Relaxed structures from a DFT study of these cases:
- tetrakis(ethylmethylamido)hafnium adsorbed on a full inhibitor layer of acetylacetone (enol) (bound by Hacac → C5H7O2* + ½ H2; 2.5 per nm²) on bare Ru(0001)
- the reaction [C5H6O2]H* + Hf(NEtMe)4 → [C5H6O2]Hf(NEtMe)3* + HNEtMe (Hf(NEtMe)4 = tetrakis(ethylmethylamido)hafnium) at a full inhibitor layer of acetylacetone (enol) (bound by Hacac → C5H7O2* + ½ H2; 2.5 per nm²) on bare Ru(0001)
- the reaction Hf(NEtMe)4 → C12H31HfN4* + H* (by C-H scission; Hf(NEtMe)4 = tetrakis(ethylmethylamido)hafnium) at a full inhibitor layer of acetylacetone (enol) (bound by Hacac → C5H7O2* + ½ H2; 2.5 per nm²) on bare Ru(0001)
- the reaction Hf(NEtMe)4 → Hf(NEtMe)3* + NEtMe* (Hf(NEtMe)4 = tetrakis(ethylmethylamido)hafnium) at a full inhibitor layer of acetylacetone (enol) (bound by Hacac → C5H7O2* + ½ H2; 2.5 per nm²) on bare Ru(0001)
- tetrakis(ethylmethylamido)hafnium adsorbed on a full inhibitor layer of acetylacetone (enol) (bound by Hacac → C5H7O2* + ½ H2; 2.5 per nm²), less one molecule per cell, on bare Ru(0001)
- the reaction [C5H6O2]H* + Hf(NEtMe)4 → [C5H6O2]Hf(NEtMe)3* + HNEtMe (Hf(NEtMe)4 = tetrakis(ethylmethylamido)hafnium) at a full inhibitor layer of acetylacetone (enol) (bound by Hacac → C5H7O2* + ½ H2; 2.5 per nm²), less one molecule per cell, on bare Ru(0001)
- the reaction Hf(NEtMe)4 → C12H31HfN4* + H* (by C-H scission; Hf(NEtMe)4 = tetrakis(ethylmethylamido)hafnium) at a full inhibitor layer of acetylacetone (enol) (bound by Hacac → C5H7O2* + ½ H2; 2.5 per nm²), less one molecule per cell, on bare Ru(0001)
- the reaction Hf(NEtMe)4 → Hf(NEtMe)3* + NEtMe* (Hf(NEtMe)4 = tetrakis(ethylmethylamido)hafnium) at a full inhibitor layer of acetylacetone (enol) (bound by Hacac → C5H7O2* + ½ H2; 2.5 per nm²), less one molecule per cell, on bare Ru(0001)

They can include metastable forms and reference structures, such as a clean host or a free molecule. Learned potentials proposed many of the starting structures, and made any amorphous part.

A slab (C27H53HfN4O6Ru100), relaxed in r2SCAN+rVV10 with the first 50 atoms held:
191
Lattice="13.485 0 0 -6.7425 11.6784 0 0 0 30" pbc="T T F"
Ru 0 1.557 6
Ru 2.697 1.557 6
Ru 5.394 1.557 6
Ru 8.091 1.557 6
Ru 10.788 1.557 6
Ru -1.349 3.893 6
Ru 1.348 3.893 6
Ru 4.045 3.893 6
Ru 6.742 3.893 6
Ru 9.439 3.893 6
Ru -2.697 6.229 6
Ru 0 6.229 6
Ru 2.697 6.229 6
Ru 5.394 6.229 6
Ru 8.091 6.229 6
Ru -4.046 8.564 6
Ru -1.349 8.564 6
Ru 1.348 8.564 6
Ru 4.045 8.564 6
Ru 6.742 8.564 6
Ru -5.394 10.9 6
Ru -2.697 10.9 6
Ru 0 10.9 6
Ru 2.697 10.9 6
Ru 5.394 10.9 6
Ru 1.348 0.779 8.126
Ru 4.045 0.779 8.126
Ru 6.742 0.779 8.126
Ru 9.439 0.779 8.126
Ru 12.136 0.779 8.126
Ru 0 3.114 8.126
Ru 2.697 3.114 8.126
Ru 5.394 3.114 8.126
Ru 8.091 3.114 8.126
Ru 10.788 3.114 8.126
Ru -1.349 5.45 8.126
Ru 1.348 5.45 8.126
Ru 4.045 5.45 8.126
Ru 6.742 5.45 8.126
Ru 9.439 5.45 8.126
Ru -2.697 7.786 8.126
Ru 0 7.786 8.126
Ru 2.697 7.786 8.126
Ru 5.394 7.786 8.126
Ru 8.091 7.786 8.126
Ru -4.046 10.121 8.126
Ru -1.349 10.121 8.126
Ru 1.348 10.121 8.126
Ru 4.045 10.121 8.126
Ru 6.742 10.121 8.126
Ru 2.672 1.556 10.246
Ru -1.347 3.895 10.25
Ru 1.356 3.902 10.234
Ru 4.038 3.893 10.25
Ru 2.704 6.226 10.241
Ru 5.396 6.224 10.24
Ru 8.093 6.246 10.248
Ru 1.349 8.573 10.244
Ru -5.394 10.901 10.248
Ru 0.006 10.914 10.234
Ru 2.715 10.908 10.223
Ru 0.009 1.549 10.251
Ru 8.102 1.55 10.264
Ru 5.4 1.566 10.25
Ru 10.783 1.556 10.253
Ru 6.747 3.898 10.252
Ru 9.435 3.901 10.256
Ru -2.713 6.232 10.251
Ru 0.006 6.222 10.254
Ru -4.056 8.563 10.268
Ru -1.351 8.575 10.25
Ru 4.048 8.559 10.272
Ru 6.753 8.561 10.289
Ru -2.712 10.895 10.256
Ru 5.384 10.912 10.256
Ru 4.041 0.804 12.277
Ru 6.695 0.777 12.295
Ru 12.151 0.777 12.292
Ru -0.014 3.12 12.273
Ru 2.703 3.111 12.262
Ru 5.398 3.115 12.261
Ru 8.082 3.111 12.326
Ru 10.827 3.112 12.271
Ru -1.331 5.428 12.269
Ru 6.75 5.433 12.271
Ru -2.66 7.791 12.303
Ru -0.024 7.786 12.254
Ru 2.69 7.825 12.293
Ru 5.384 7.762 12.327
Ru -4.019 10.131 12.307
Ru -1.371 10.131 12.264
Ru 1.309 10.104 12.306
Ru 4.073 10.138 12.289
Ru 6.693 10.158 12.289
Ru 1.369 0.781 12.403
Ru 4.088 5.365 12.444
Ru 9.476 5.425 12.364
Ru 1.293 5.49 12.373
Ru 9.507 0.811 12.484
Ru 8.059 7.894 12.517
H 3.782 0.497 14.31
N 1.73 1.082 14.335
O 6.753 0.621 14.407
C 2.263 6.35 14.425
O 2.642 7.632 14.394
C 0.805 10.039 14.429
C 1.035 11.444 14.436
C 9.381 1.709 14.477
O 8.274 2.607 14.523
C 3.316 5.352 14.498
C 9.776 5.382 14.546
C 4.709 5.699 14.466
C 0.877 6.037 14.487
C 9.505 6.762 14.491
O -2.872 7.598 14.499
C 8.063 8.8 14.536
C 9.112 0.308 14.568
H 7.475 1.985 14.583
O 5.044 7.076 14.586
C 8.209 7.37 14.591
H 4.125 7.525 14.617
H 11.047 3.099 14.714
H 6.697 4.847 14.733
H 0.234 6.896 14.695
H -3.245 8.53 14.692
H -0.221 9.745 14.651
H 6.737 10.482 14.719
H 0.103 3.253 14.823
H -0.237 0.854 14.931
C 3.055 1.115 14.902
H 3.039 4.373 14.876
H -2.695 5.14 14.851
H 5.922 8.906 14.877
H 1.561 9.394 14.865
H 3.487 2.12 15.007
H 9.008 4.733 14.951
H 0.573 5.133 14.997
H 7.398 6.758 14.96
O -4.295 9.581 14.978
H 3.129 11.336 14.992
H 5.368 3.774 15.12
C 6.829 9.454 15.094
C 10.56 2.26 15.221
C 5.693 4.816 15.178
C 0.697 1.267 15.33
H 11.309 1.478 15.335
C 0.46 2.718 15.715
H 3.074 0.641 15.897
H 1.377 3.197 16.066
H 0.967 0.692 16.235
H 10.237 2.606 16.212
H 5.775 5.112 16.232
H 6.866 9.52 16.199
H -1.731 9.634 16.16
H -1.239 11.311 16.215
H -0.3 2.809 16.496
C -1.527 10.463 16.854
H -2.747 6.285 17.1
H 6.598 7.448 17.058
Hf -4.399 9.729 17.066
H 5.974 11.162 17.11
H 0.489 9.749 17.165
H -2.048 7.892 17.274
H 8.499 5.893 17.472
N -4.132 7.788 17.635
N -2.759 10.778 17.567
C -2.796 7.214 17.685
C -0.361 10.083 17.761
H 4.576 1.098 17.858
C 8.393 6.796 18.098
C 6.94 7.236 18.073
N -5.862 10.551 18.215
C 6.275 11.085 18.157
C 4.104 0.273 18.411
H 0.12 1.474 18.418
H -0.646 9.282 18.447
H -0.034 10.938 18.355
H 6.31 6.436 18.467
H 11.87 1.181 18.613
H 5.575 10.379 18.635
H 3.119 0.61 18.735
H -2.499 6.975 18.718
H 6.774 8.123 18.685
C 12.864 0.776 18.814
H 8.657 6.481 19.121
H 4.711 0.088 19.306
H -4.444 9.814 19.604
C -5.404 10.351 19.588
H 12.989 0.725 19.896
H -5.243 11.292 20.125
H 7.369 9.744 20.166

A slab (C27H53HfN4O6Ru100), relaxed in r2SCAN+rVV10 with the first 50 atoms held:
191
Lattice="13.485 0 0 -6.7425 11.6784 0 0 0 30" pbc="T T F"
Ru 0 1.557 6
Ru 2.697 1.557 6
Ru 5.394 1.557 6
Ru 8.091 1.557 6
Ru 10.788 1.557 6
Ru -1.349 3.893 6
Ru 1.348 3.893 6
Ru 4.045 3.893 6
Ru 6.742 3.893 6
Ru 9.439 3.893 6
Ru -2.697 6.229 6
Ru 0 6.229 6
Ru 2.697 6.229 6
Ru 5.394 6.229 6
Ru 8.091 6.229 6
Ru -4.046 8.564 6
Ru -1.349 8.564 6
Ru 1.348 8.564 6
Ru 4.045 8.564 6
Ru 6.742 8.564 6
Ru -5.394 10.9 6
Ru -2.697 10.9 6
Ru 0 10.9 6
Ru 2.697 10.9 6
Ru 5.394 10.9 6
Ru 1.348 0.779 8.126
Ru 4.045 0.779 8.126
Ru 6.742 0.779 8.126
Ru 9.439 0.779 8.126
Ru 12.136 0.779 8.126
Ru 0 3.114 8.126
Ru 2.697 3.114 8.126
Ru 5.394 3.114 8.126
Ru 8.091 3.114 8.126
Ru 10.788 3.114 8.126
Ru -1.349 5.45 8.126
Ru 1.348 5.45 8.126
Ru 4.045 5.45 8.126
Ru 6.742 5.45 8.126
Ru 9.439 5.45 8.126
Ru -2.697 7.786 8.126
Ru 0 7.786 8.126
Ru 2.697 7.786 8.126
Ru 5.394 7.786 8.126
Ru 8.091 7.786 8.126
Ru -4.046 10.121 8.126
Ru -1.349 10.121 8.126
Ru 1.348 10.121 8.126
Ru 4.045 10.121 8.126
Ru 6.742 10.121 8.126
Ru -0.001 1.556 10.248
Ru 5.392 1.562 10.241
Ru 1.353 3.895 10.242
Ru 4.041 3.895 10.242
Ru 6.745 3.893 10.247
Ru 2.707 6.221 10.248
Ru 5.392 6.224 10.24
Ru 1.35 8.572 10.247
Ru -2.711 10.9 10.249
Ru 0.006 10.914 10.24
Ru 2.714 10.906 10.225
Ru 2.691 1.558 10.253
Ru 8.098 1.551 10.261
Ru 10.786 1.553 10.251
Ru -1.346 3.893 10.251
Ru 9.44 3.895 10.254
Ru -2.707 6.232 10.251
Ru 0.007 6.219 10.26
Ru 8.09 6.237 10.266
Ru -4.049 8.564 10.257
Ru -1.355 8.568 10.251
Ru 4.046 8.557 10.276
Ru 6.742 8.566 10.276
Ru -5.392 10.893 10.256
Ru 5.388 10.906 10.255
Ru 1.346 0.774 12.304
Ru 4.005 0.794 12.287
Ru 6.685 0.782 12.295
Ru 12.177 0.764 12.299
Ru 0.013 3.088 12.287
Ru 2.697 3.07 12.286
Ru 5.374 3.097 12.266
Ru 8.087 3.11 12.319
Ru 10.84 3.103 12.282
Ru -1.337 5.429 12.274
Ru 6.741 5.42 12.276
Ru 9.461 5.429 12.341
Ru -2.672 7.799 12.312
Ru -0.011 7.791 12.255
Ru 2.673 7.809 12.303
Ru 5.39 7.783 12.33
Ru -1.377 10.144 12.269
Ru 1.306 10.105 12.304
Ru 4.081 10.133 12.291
Ru -4.041 10.17 12.304
Ru 6.713 10.158 12.3
Ru 4.083 5.373 12.446
Ru 1.297 5.457 12.368
Ru 8.093 7.827 12.359
Ru 9.498 0.805 12.461
O 6.791 0.657 14.397
C 4.805 5.831 14.433
C -3.835 7.021 14.443
O 2.565 7.568 14.405
O -2.705 7.678 14.372
C 0.791 10.071 14.422
C 1.063 11.471 14.425
C 9.4 1.736 14.452
O 8.299 2.636 14.505
H 6.871 5.132 14.549
C 3.457 5.366 14.532
C 9.686 5.582 14.498
C 0.98 5.774 14.546
C 2.313 6.256 14.455
O 5.041 7.231 14.521
C 9.14 0.334 14.56
H 7.501 2.009 14.575
H 11.038 3.173 14.617
H 4.101 7.615 14.589
C 8.39 7.748 14.588
H -0.245 9.828 14.679
H -2.824 5.222 14.822
H 0.225 6.512 14.813
H 7.508 7.147 14.787
H 4.29 1.996 14.922
H 3.29 4.375 14.938
H 1.526 9.407 14.866
H 2.599 0.362 15.004
H 0.832 4.794 14.99
H 8.861 5.075 14.99
H 6.816 10.528 14.976
H 3.163 11.368 14.981
H 0.168 1.128 15.134
C 10.601 2.308 15.139
H 5.656 3.987 15.101
C 5.906 5.049 15.079
H 11.378 1.549 15.207
H 2.063 2.616 15.231
C -5.171 9.034 15.189
H 6.163 8.919 15.353
C 6.981 9.606 15.549
O -4.144 9.71 15.534
H 4.908 0.486 15.575
C 4.212 1.303 15.774
N 2.836 0.793 15.911
C 0.465 1.517 16.114
C 1.916 1.933 16.083
H 10.319 2.649 16.144
H 6.074 5.41 16.102
H -0.164 2.384 16.327
H -1.806 8.11 16.648
H -0.132 8.595 16.553
H 7.005 9.876 16.611
H 4.493 1.814 16.698
H 0.263 0.754 16.869
H 0.504 10.809 16.939
H 2.211 2.461 16.992
H -3.807 7.636 17.004
C -1.033 8.671 17.18
H 7.132 7.5 17.288
N -1.441 10.071 17.267
Hf -3.409 10.595 17.336
H 8.01 5.975 17.473
H 6.105 0.312 17.588
C -0.339 10.941 17.63
C 7.853 6.965 17.909
C -4.294 7.702 17.98
H -0.53 6.96 18.407
N -4.362 9.102 18.386
C -0.752 8.022 18.533
H 1.329 1.138 18.597
H 0.038 10.755 18.646
H -3.644 7.149 18.68
N 3.223 0.268 18.883
H 7.413 6.827 18.897
H 0.104 8.481 19.032
H -1.62 8.119 19.189
C 2.173 1.179 19.286
H 2.501 2.226 19.342
H 5.548 1.677 19.386
H 7.449 8.955 19.694
C -4.973 9.229 19.698
H -1.883 10.935 19.705
C 4.192 0.084 19.962
H -4.9 10.255 20.053
H 1.788 0.916 20.284
C 5.025 1.324 20.277
H -4.477 8.576 20.433
H 4.405 2.141 20.651
H -3.079 11.45 20.878
H 5.77 1.098 21.042

A slab (C24H44HfN3O6Ru100), relaxed in r2SCAN+rVV10 with the first 50 atoms held:
178
Lattice="13.485 0 0 -6.7425 11.6784 0 0 0 30" pbc="T T F"
Ru 0 1.557 6
Ru 2.697 1.557 6
Ru 5.394 1.557 6
Ru 8.091 1.557 6
Ru 10.788 1.557 6
Ru -1.349 3.893 6
Ru 1.348 3.893 6
Ru 4.045 3.893 6
Ru 6.742 3.893 6
Ru 9.439 3.893 6
Ru -2.697 6.229 6
Ru 0 6.229 6
Ru 2.697 6.229 6
Ru 5.394 6.229 6
Ru 8.091 6.229 6
Ru -4.046 8.564 6
Ru -1.349 8.564 6
Ru 1.348 8.564 6
Ru 4.045 8.564 6
Ru 6.742 8.564 6
Ru -5.394 10.9 6
Ru -2.697 10.9 6
Ru 0 10.9 6
Ru 2.697 10.9 6
Ru 5.394 10.9 6
Ru 1.348 0.779 8.126
Ru 4.045 0.779 8.126
Ru 6.742 0.779 8.126
Ru 9.439 0.779 8.126
Ru 12.136 0.779 8.126
Ru 0 3.114 8.126
Ru 2.697 3.114 8.126
Ru 5.394 3.114 8.126
Ru 8.091 3.114 8.126
Ru 10.788 3.114 8.126
Ru -1.349 5.45 8.126
Ru 1.348 5.45 8.126
Ru 4.045 5.45 8.126
Ru 6.742 5.45 8.126
Ru 9.439 5.45 8.126
Ru -2.697 7.786 8.126
Ru 0 7.786 8.126
Ru 2.697 7.786 8.126
Ru 5.394 7.786 8.126
Ru 8.091 7.786 8.126
Ru -4.046 10.121 8.126
Ru -1.349 10.121 8.126
Ru 1.348 10.121 8.126
Ru 4.045 10.121 8.126
Ru 6.742 10.121 8.126
Ru -1.346 3.898 10.246
Ru 1.356 3.898 10.24
Ru 4.044 3.893 10.24
Ru 6.744 3.889 10.247
Ru 2.706 6.218 10.243
Ru 5.39 6.224 10.236
Ru 1.35 8.57 10.242
Ru 0.008 10.911 10.238
Ru 2.715 10.907 10.226
Ru 0.006 1.55 10.253
Ru 2.689 1.551 10.257
Ru 5.391 1.56 10.253
Ru 8.098 1.552 10.258
Ru 10.79 1.555 10.254
Ru 9.442 3.898 10.256
Ru -2.703 6.233 10.259
Ru 0.006 6.218 10.258
Ru 8.094 6.236 10.259
Ru -4.045 8.564 10.26
Ru -1.355 8.572 10.255
Ru 4.045 8.559 10.268
Ru 6.737 8.566 10.278
Ru -5.392 10.897 10.259
Ru -2.703 10.897 10.255
Ru 5.384 10.904 10.256
Ru 1.329 0.816 12.291
Ru 4.024 0.803 12.296
Ru 6.702 0.776 12.291
Ru 12.167 0.782 12.287
Ru 0.016 3.084 12.286
Ru 2.7 3.076 12.279
Ru 5.373 3.094 12.268
Ru 8.086 3.113 12.315
Ru 10.842 3.113 12.282
Ru -1.332 5.435 12.278
Ru 6.737 5.417 12.267
Ru 9.46 5.428 12.349
Ru -2.649 7.794 12.336
Ru -0.018 7.79 12.256
Ru 2.672 7.806 12.296
Ru 5.364 7.76 12.323
Ru 8.066 7.78 12.342
Ru -4.03 10.14 12.337
Ru -1.353 10.13 12.269
Ru 1.321 10.101 12.3
Ru 4.058 10.127 12.285
Ru 6.697 10.151 12.342
Ru 4.085 5.369 12.439
Ru 1.297 5.457 12.358
Ru 9.504 0.808 12.459
H 6.514 10.663 14.266
O 6.838 0.653 14.382
C 9.43 1.792 14.444
C 4.772 5.794 14.441
C 2.288 6.243 14.438
C -4.013 6.991 14.426
O 2.559 7.552 14.395
C 8.135 9.139 14.431
C 0.925 10.091 14.428
C 1.136 11.499 14.424
O 8.306 2.66 14.5
C 3.419 5.338 14.518
C 9.58 5.567 14.516
C 0.946 5.788 14.523
O 5.022 7.194 14.536
O -2.852 7.685 14.494
C 8.222 7.712 14.493
O -4.249 9.915 14.45
H 3.403 0.365 14.557
C 9.199 0.389 14.569
H 7.522 2.011 14.572
H 11.044 3.268 14.565
H 6.823 5.076 14.574
H 4.08 7.581 14.595
H -0.086 9.789 14.709
H 0.21 6.552 14.77
H 3.235 4.342 14.908
H 8.744 5.022 14.938
H -2.941 5.251 14.906
H 7.361 7.189 14.885
H 1.697 9.467 14.865
C 6.904 9.826 14.924
H 0.767 4.815 14.972
H 3.233 11.441 14.997
C 10.627 2.404 15.108
H 5.591 3.932 15.092
C 5.856 4.992 15.093
H 6.093 9.135 15.136
H 4.754 1.345 15.166
H 11.428 1.67 15.195
C 3.923 0.697 15.468
H 7.184 10.386 15.824
H 3.195 1.312 16.026
Hf -2.773 9.247 16.013
H 10.339 2.769 16.103
H 6.009 5.331 16.125
N -2.392 11.233 16.241
H -0.457 6.353 16.808
H -2.191 6.574 16.758
N -1.105 8.358 16.85
H 6.96 0.299 16.983
H 5.968 1.753 17.012
H 6.81 7.655 16.987
H 1.001 8.253 16.965
H 0.326 9.884 16.956
H 9.225 6.825 17.123
C -1.276 6.96 17.225
C 0.162 8.873 17.322
N -4.245 8.895 17.388
C 6.149 0.8 17.512
C -1.855 11.62 17.545
C 8.823 7.568 17.821
C 7.311 7.367 17.913
H -4.411 10.915 17.925
H 4.113 0.497 18.101
H 7.094 6.314 18.11
H -1.658 10.711 18.128
C -4.775 9.94 18.247
H 7.614 9.978 18.224
H 0.222 8.905 18.419
H 6.477 1.013 18.532
C -1.346 6.714 18.732
H 6.874 7.945 18.728
H -4.228 7.333 18.807
H -1.675 5.693 18.938
H -0.374 6.85 19.207
H -2.051 7.407 19.198
H -4.478 9.794 19.298
